Relaxed point defects in Y2O3 (C2/m)

Each is one defect in a periodic cell, named by the atoms that it adds and removes. Nearby atoms may have rearranged, and its site needn't be the most stable one. Unless it was free, the lattice is the bulk crystal's, which may come from another functional.

Y in place of one O atom (O44Y31, charge -2, atomic moments summing to 1.2 μB), loosely relaxed in r2SCAN:
75
Lattice="-5.4413 1.7446 -8.4816 1.5327 -6.9784 -8.475 -6.974 -8.7231 -0.0066" pbc="T T T"
Y -8.655 -12.178 -15.867
Y -4.851 -5.199 -15.215
O -9.696 -13.96 -14.573
O -9.485 -10.449 -14.602
O -4.84 -7.056 -14.08
O -4.835 -3.367 -14.036
O -7.299 -8.804 -13.767
O -7.634 -12.323 -13.725
Y -9.755 -12.201 -12.828
Y -9.698 -8.708 -12.813
Y -2.812 -6.963 -12.85
Y -6.475 -10.668 -12.733
Y -6.604 -7.005 -12.642
O -8.873 -6.957 -11.692
O -8.985 -10.474 -11.643
O -4.547 -10.416 -11.453
O -4.604 -6.914 -11.497
O -2.129 -5.234 -11.532
O -4.569 -3.471 -11.44
O -6.777 -12.117 -10.792
O -6.774 -8.68 -10.787
O -6.787 -5.22 -10.838
Y -4.622 -12.137 -10.153
Y -4.58 -8.651 -10.171
Y -4.626 -5.228 -10.113
Y -4.687 -1.764 -10.108
Y -7.835 -10.418 -9.664
Y -0.989 -8.766 -9.731
Y -7.834 -6.97 -9.666
Y -0.924 -5.223 -9.572
Y -7.838 -3.54 -9.621
O -2.93 -12.225 -8.761
O -2.933 -1.774 -8.776
O -2.979 -8.752 -8.681
O -9.9 -7.007 -8.724
O -5.27 -6.965 -8.654
O -2.963 -5.19 -8.665
O -5.361 -10.547 -8.55
O -5.482 -3.44 -8.619
O -5.334 -0.065 -8.463
O -5.425 -14.001 -8.408
O -0.946 -7.02 -8.269
O -7.917 -1.747 -8.268
O -7.887 -12.188 -8.214
O -7.895 -8.712 -8.066
O -7.905 -5.274 -8.063
Y -10.184 -8.809 -7.391
Y -2.916 -10.505 -7.3
Y -2.946 -6.985 -7.278
Y -2.886 -3.449 -7.262
Y -6.115 -12.175 -6.969
Y -5.86 -8.781 -7.041
Y -5.877 -5.162 -7.012
Y -6.191 -1.752 -6.96
Y -8.046 -7.008 -6.405
O -4.095 -1.793 -6.129
O -3.915 -8.73 -6.021
O -3.926 -5.215 -6.02
O -6.315 -3.416 -5.659
O -6.234 -10.544 -5.609
O -1.571 -6.947 -5.44
O -1.889 -3.371 -5.256
O -9.181 -8.676 -5.246
Y -4.334 -3.504 -4.355
Y -4.511 -6.979 -4.318
Y -0.937 -1.551 -4.253
Y -1.156 -5.156 -4.139
Y -8.172 -6.998 -3.733
O -3.543 -5.235 -3.152
O -3.838 -1.72 -3.061
O -5.988 -10.465 -2.898
O -6.018 -7.054 -2.712
O -1.366 -3.466 -2.406
O -1.375 -0.151 -2.346
Y -6.276 -8.788 -1.487
